Relaxed structures from a DFT study of CH3C(CH)O adsorbed on Co(0001)

They can include metastable forms and reference structures, such as a clean host or a free molecule. Learned potentials proposed many of the starting structures, and made any amorphous part.

A slab (C3Co64H4O, net moment 104.1 μB), relaxed in rev-vdW-DF2 with the first 32 atoms held:
72
Lattice="9.913 0 0 -4.9565 8.5849 0 0 0 22.5" pbc="T T F"
Co 0 1.431 6
Co 2.478 1.431 6
Co 4.957 1.431 6
Co 7.435 1.431 6
Co -1.239 3.577 6
Co 1.239 3.577 6
Co 3.717 3.577 6
Co 6.196 3.577 6
Co -2.478 5.723 6
Co 0 5.723 6
Co 2.478 5.723 6
Co 4.957 5.723 6
Co -3.717 7.87 6
Co -1.239 7.87 6
Co 1.239 7.87 6
Co 3.717 7.87 6
Co 1.239 0.715 8.001
Co 3.717 0.715 8.001
Co 6.196 0.715 8.001
Co 8.674 0.715 8.001
Co 0 2.862 8.001
Co 2.478 2.862 8.001
Co 4.957 2.862 8.001
Co 7.435 2.862 8.001
Co -1.239 5.008 8.001
Co 1.239 5.008 8.001
Co 3.717 5.008 8.001
Co 6.196 5.008 8.001
Co -2.478 7.154 8.001
Co 0 7.154 8.001
Co 2.478 7.154 8.001
Co 4.957 7.154 8.001
Co 0.013 1.428 10.029
Co 2.477 1.424 10.047
Co 4.971 1.429 10.016
Co 7.449 1.428 10.03
Co -1.231 3.574 10.031
Co 1.248 3.576 10.046
Co 3.715 3.573 10.043
Co 6.207 3.581 10.027
Co -2.468 5.729 10.034
Co 2.486 5.722 10.037
Co 4.962 5.722 10.034
Co 3.724 7.87 10.03
Co 0.008 5.733 10.056
Co -3.703 7.869 10.055
Co -1.23 7.869 10.067
Co 1.235 7.86 10.056
Co 1.207 0.708 12.048
Co 6.237 0.728 11.96
Co 8.692 0.709 11.975
Co 3.786 0.798 11.995
Co -0.013 2.862 11.967
Co 2.484 2.866 12.024
Co 4.992 2.887 11.958
Co 7.437 2.856 11.973
Co -1.231 4.961 11.963
Co 1.248 5.008 11.972
Co 3.72 5.008 11.977
Co 6.195 5.009 11.968
Co -2.525 7.105 12.019
Co 2.481 7.154 11.976
Co 4.947 7.152 11.972
Co 0.02 7.138 12.072
C 2.415 1.207 13.482
O -1.401 7.673 13.545
C 3.416 0.355 14.021
H 2.291 2.137 14.082
H 5.295 0.325 15.051
C 4.263 0.668 15.215
H 4.269 1.744 15.429
H 3.866 0.13 16.092

A slab (C3Co64H4O, net moment 104.3 μB), relaxed in rev-vdW-DF2 with the first 32 atoms held:
72
Lattice="9.913 0 0 -4.9565 8.5849 0 0 0 22.5" pbc="T T F"
Co 0 1.431 6
Co 2.478 1.431 6
Co 4.957 1.431 6
Co 7.435 1.431 6
Co -1.239 3.577 6
Co 1.239 3.577 6
Co 3.717 3.577 6
Co 6.196 3.577 6
Co -2.478 5.723 6
Co 0 5.723 6
Co 2.478 5.723 6
Co 4.957 5.723 6
Co -3.717 7.87 6
Co -1.239 7.87 6
Co 1.239 7.87 6
Co 3.717 7.87 6
Co 1.239 0.715 8.001
Co 3.717 0.715 8.001
Co 6.196 0.715 8.001
Co 8.674 0.715 8.001
Co 0 2.862 8.001
Co 2.478 2.862 8.001
Co 4.957 2.862 8.001
Co 7.435 2.862 8.001
Co -1.239 5.008 8.001
Co 1.239 5.008 8.001
Co 3.717 5.008 8.001
Co 6.196 5.008 8.001
Co -2.478 7.154 8.001
Co 0 7.154 8.001
Co 2.478 7.154 8.001
Co 4.957 7.154 8.001
Co 2.486 1.43 10.03
Co -1.225 3.569 10.049
Co 1.239 3.573 10.028
Co 3.716 3.572 10.033
Co 6.193 3.575 10.016
Co -2.463 5.719 10.043
Co 0.003 5.721 10.045
Co 2.483 5.719 10.03
Co 4.958 5.726 10.03
Co -3.709 7.867 10.035
Co -1.233 7.868 10.037
Co 3.72 7.872 10.034
Co -0.001 1.427 10.055
Co 4.976 1.422 10.057
Co 7.441 1.432 10.069
Co 1.247 7.881 10.055
Co 1.261 0.712 11.973
Co 3.728 0.715 11.976
Co 8.731 0.662 12.023
Co 0.041 2.852 12.048
Co 2.47 2.854 11.976
Co 4.926 2.876 11.962
Co 7.372 2.945 11.997
Co -1.236 5.01 12.024
Co 1.259 5.006 11.965
Co 3.723 5.001 11.975
Co 6.171 5.033 11.959
Co 2.483 7.106 11.962
Co -2.469 7.154 11.977
Co 0.004 7.154 11.972
Co 4.969 7.153 11.97
Co 6.187 0.7 12.071
C -1.171 3.35 13.481
O 7.612 1.221 13.551
C 7.744 2.491 14.021
H -1.05 4.278 14.085
H 5.877 2.441 15.072
C 6.905 2.8 15.222
H 6.886 3.877 15.431
H 7.319 2.272 16.098

A slab (C3Co64H4O, net moment 104.3 μB), relaxed in rev-vdW-DF2 with the first 32 atoms held:
72
Lattice="9.913 0 0 -4.9565 8.5849 0 0 0 22.5" pbc="T T F"
Co 0 1.431 6
Co 2.478 1.431 6
Co 4.957 1.431 6
Co 7.435 1.431 6
Co -1.239 3.577 6
Co 1.239 3.577 6
Co 3.717 3.577 6
Co 6.196 3.577 6
Co -2.478 5.723 6
Co 0 5.723 6
Co 2.478 5.723 6
Co 4.957 5.723 6
Co -3.717 7.87 6
Co -1.239 7.87 6
Co 1.239 7.87 6
Co 3.717 7.87 6
Co 1.239 0.715 8.001
Co 3.717 0.715 8.001
Co 6.196 0.715 8.001
Co 8.674 0.715 8.001
Co 0 2.862 8.001
Co 2.478 2.862 8.001
Co 4.957 2.862 8.001
Co 7.435 2.862 8.001
Co -1.239 5.008 8.001
Co 1.239 5.008 8.001
Co 3.717 5.008 8.001
Co 6.196 5.008 8.001
Co -2.478 7.154 8.001
Co 0 7.154 8.001
Co 2.478 7.154 8.001
Co 4.957 7.154 8.001
Co 0.003 1.429 10.045
Co 2.482 1.427 10.03
Co 4.957 1.434 10.03
Co 7.449 1.427 10.043
Co -1.233 3.576 10.037
Co 3.72 3.58 10.034
Co 6.203 3.575 10.035
Co -2.471 5.723 10.03
Co -3.718 7.865 10.029
Co -1.241 7.865 10.033
Co 1.235 7.868 10.014
Co 3.731 7.862 10.049
Co 1.246 3.589 10.055
Co 0.019 5.715 10.057
Co 2.484 5.724 10.068
Co 4.955 5.72 10.056
Co 1.257 0.714 11.965
Co 3.722 0.709 11.975
Co 6.17 0.741 11.959
Co 8.676 0.718 12.023
Co 2.482 2.814 11.962
Co 0.003 2.862 11.972
Co 4.968 2.861 11.971
Co 7.443 2.862 11.977
Co -1.23 5.008 11.976
Co 3.773 4.956 12.023
Co 6.216 5.006 11.973
Co -2.488 7.147 11.977
Co 4.995 7.146 12.049
Co -0.032 7.169 11.961
Co 2.414 7.238 11.994
Co 1.229 4.993 12.071
C 3.779 7.644 13.48
O 2.652 5.514 13.551
C 2.777 6.788 14.016
H 3.897 8.574 14.082
H 0.902 6.739 15.054
C 1.929 7.101 15.21
H 1.907 8.179 15.412
H 2.338 6.579 16.092

A slab (C3Co64H4O, net moment 104.1 μB), relaxed in rev-vdW-DF2 with the first 32 atoms held:
72
Lattice="9.913 0 0 -4.9565 8.5849 0 0 0 22.5" pbc="T T F"
Co 0 1.431 6
Co 2.478 1.431 6
Co 4.957 1.431 6
Co 7.435 1.431 6
Co -1.239 3.577 6
Co 1.239 3.577 6
Co 3.717 3.577 6
Co 6.196 3.577 6
Co -2.478 5.723 6
Co 0 5.723 6
Co 2.478 5.723 6
Co 4.957 5.723 6
Co -3.717 7.87 6
Co -1.239 7.87 6
Co 1.239 7.87 6
Co 3.717 7.87 6
Co 1.239 0.715 8.001
Co 3.717 0.715 8.001
Co 6.196 0.715 8.001
Co 8.674 0.715 8.001
Co 0 2.862 8.001
Co 2.478 2.862 8.001
Co 4.957 2.862 8.001
Co 7.435 2.862 8.001
Co -1.239 5.008 8.001
Co 1.239 5.008 8.001
Co 3.717 5.008 8.001
Co 6.196 5.008 8.001
Co -2.478 7.154 8.001
Co 0 7.154 8.001
Co 2.478 7.154 8.001
Co 4.957 7.154 8.001
Co 0.009 1.428 10.026
Co 2.481 1.432 10.049
Co 4.961 1.418 10.032
Co 7.436 1.427 10.029
Co -1.234 3.579 10.031
Co 3.72 3.565 10.032
Co 6.199 3.575 10.026
Co -2.47 5.723 10.034
Co 0.006 5.726 10.022
Co 4.962 5.732 10.046
Co -1.239 7.87 10.035
Co 1.242 7.858 10.029
Co 1.249 3.586 10.053
Co 2.478 5.725 10.074
Co -3.723 7.86 10.055
Co 3.722 7.863 10.062
Co 1.237 0.712 11.974
Co 3.724 0.705 11.977
Co 6.203 0.712 11.967
Co 8.679 0.764 11.958
Co 4.995 2.829 11.961
Co -0.013 2.857 11.964
Co 2.476 2.857 12.022
Co 7.437 2.866 11.972
Co 3.786 4.919 11.984
Co -1.217 5.007 11.974
Co 6.239 4.993 11.962
Co -2.472 7.146 11.98
Co 0.002 7.144 11.966
Co 2.461 7.209 12.034
Co 1.223 4.994 12.05
Co 4.966 7.167 12.067
C 2.438 4.49 13.48
O 3.517 6.643 13.6
C 3.411 5.367 14.036
H 2.34 3.553 14.075
H 5.284 5.416 15.077
C 4.259 5.046 15.229
H 4.288 3.967 15.424
H 3.847 5.561 16.112

A slab (C3Co64H4O, net moment 104.1 μB), relaxed in rev-vdW-DF2 with the first 32 atoms held:
72
Lattice="9.913 0 0 -4.9565 8.5849 0 0 0 22.5" pbc="T T F"
Co 0 1.431 6
Co 2.478 1.431 6
Co 4.957 1.431 6
Co 7.435 1.431 6
Co -1.239 3.577 6
Co 1.239 3.577 6
Co 3.717 3.577 6
Co 6.196 3.577 6
Co -2.478 5.723 6
Co 0 5.723 6
Co 2.478 5.723 6
Co 4.957 5.723 6
Co -3.717 7.87 6
Co -1.239 7.87 6
Co 1.239 7.87 6
Co 3.717 7.87 6
Co 1.239 0.715 8.001
Co 3.717 0.715 8.001
Co 6.196 0.715 8.001
Co 8.674 0.715 8.001
Co 0 2.862 8.001
Co 2.478 2.862 8.001
Co 4.957 2.862 8.001
Co 7.435 2.862 8.001
Co -1.239 5.008 8.001
Co 1.239 5.008 8.001
Co 3.717 5.008 8.001
Co 6.196 5.008 8.001
Co -2.478 7.154 8.001
Co 0 7.154 8.001
Co 2.478 7.154 8.001
Co 4.957 7.154 8.001
Co -0.005 1.422 10.046
Co 2.482 1.429 10.025
Co 4.961 1.432 10.03
Co 1.251 3.581 10.031
Co 3.732 3.579 10.032
Co 6.208 3.58 10.029
Co -2.477 5.717 10.022
Co 2.479 5.721 10.049
Co 4.957 5.723 10.035
Co -3.713 7.862 10.034
Co -1.237 7.864 10.031
Co 1.247 7.864 10.026
Co 7.443 1.43 10.062
Co -1.241 3.576 10.073
Co -0.002 5.711 10.053
Co 3.723 7.879 10.055
Co 1.274 0.686 11.962
Co 3.716 0.711 11.972
Co 6.157 0.687 11.958
Co 0.112 2.846 11.982
Co 2.527 2.845 11.961
Co 7.38 2.849 12.035
Co 4.964 2.857 11.968
Co 1.243 5.012 12.023
Co 3.73 5.007 11.977
Co 6.206 5.011 11.966
Co -2.466 7.136 11.974
Co -0.002 7.167 11.964
Co 2.481 7.158 11.974
Co 4.968 7.153 11.98
Co 8.668 0.701 12.068
Co -1.234 5.029 12.051
C -0.188 4.227 13.478
O 8.4 2.217 13.6
C -0.458 2.945 14.032
H 0.577 4.779 14.073
H 0.438 1.294 15.065
C 0.253 2.367 15.218
H 1.207 2.876 15.401
H -0.387 2.473 16.11
